Relaxed structures: Fm-3m Al(111) on I4/mmm In(101)

4 cells of Al(111) on 3 of In(101), with [1-10] along [1-3-1]; the film is strained by +2.5% and +1.8% in the plane and −1.5% along its normal. The learned potential PET-MAD placed the film on the substrate, for up to three pairs of terminations. DFT then relaxed up to 6 Å on each side of the interface, with the rest of the substrate held and the rest of the film rigid, and the same atoms of each slab alone.

The interface (Al24In15), relaxed in r2SCAN+rVV10:
39
Lattice="4.9605 2.8819 0 -4.9605 2.8819 0 0 0 38.4" pbc="T T F"
In -1.653 1.05 6.9
In 1.653 1.05 6.9
In 0 3.932 6.9
In 0 0.064 9.608
In -1.653 2.946 9.608
In 1.654 2.946 9.608
In -3.307 1.969 12.239
In 0 1.969 12.239
In 3.307 1.969 12.239
In 1.632 0.977 14.926
In -0.057 3.792 14.961
In 3.233 3.854 14.965
In 0.054 5.679 17.503
In -1.617 2.786 17.783
In 1.708 2.782 17.767
Al 0.05 2.801 20.289
Al 2.513 4.236 20.295
Al -2.437 4.252 20.294
Al 0.043 5.69 20.314
Al -0.77 1.372 22.582
Al -3.248 2.807 22.581
Al 1.702 2.81 22.586
Al -0.774 4.241 22.586
Al 0.885 1.365 24.872
Al -1.596 2.805 24.872
Al 3.365 2.805 24.872
Al 0.885 4.246 24.872
Al 0.058 2.805 27.133
Al -2.422 4.246 27.133
Al 2.538 4.246 27.133
Al 0.058 5.687 27.133
Al -0.761 1.361 29.391
Al -3.241 2.802 29.391
Al 1.72 2.802 29.391
Al -0.761 4.243 29.391
Al 0.896 1.355 31.68
Al -1.584 2.796 31.68
Al 3.376 2.796 31.68
Al 0.896 4.237 31.68

The strained slab of Fm-3m Al(111) alone (Al24), relaxed in r2SCAN+rVV10:
24
Lattice="4.9605 2.8819 0 -4.9605 2.8819 0 0 0 25.6" pbc="T T F"
Al 0.048 2.811 7.09
Al -2.432 4.252 7.09
Al 2.529 4.252 7.09
Al 0.048 5.693 7.09
Al -0.775 1.37 9.385
Al -3.256 2.811 9.385
Al 1.705 2.811 9.385
Al -0.775 4.252 9.385
Al 0.882 1.369 11.669
Al -1.598 2.81 11.669
Al 3.362 2.81 11.669
Al 0.882 4.251 11.669
Al 0.055 2.81 13.931
Al -2.425 4.251 13.931
Al 2.536 4.251 13.931
Al 0.055 5.692 13.931
Al -0.763 1.366 16.189
Al -3.243 2.807 16.189
Al 1.717 2.807 16.189
Al -0.763 4.248 16.189
Al 0.893 1.36 18.477
Al -1.587 2.801 18.477
Al 3.374 2.801 18.477
Al 0.893 4.242 18.477
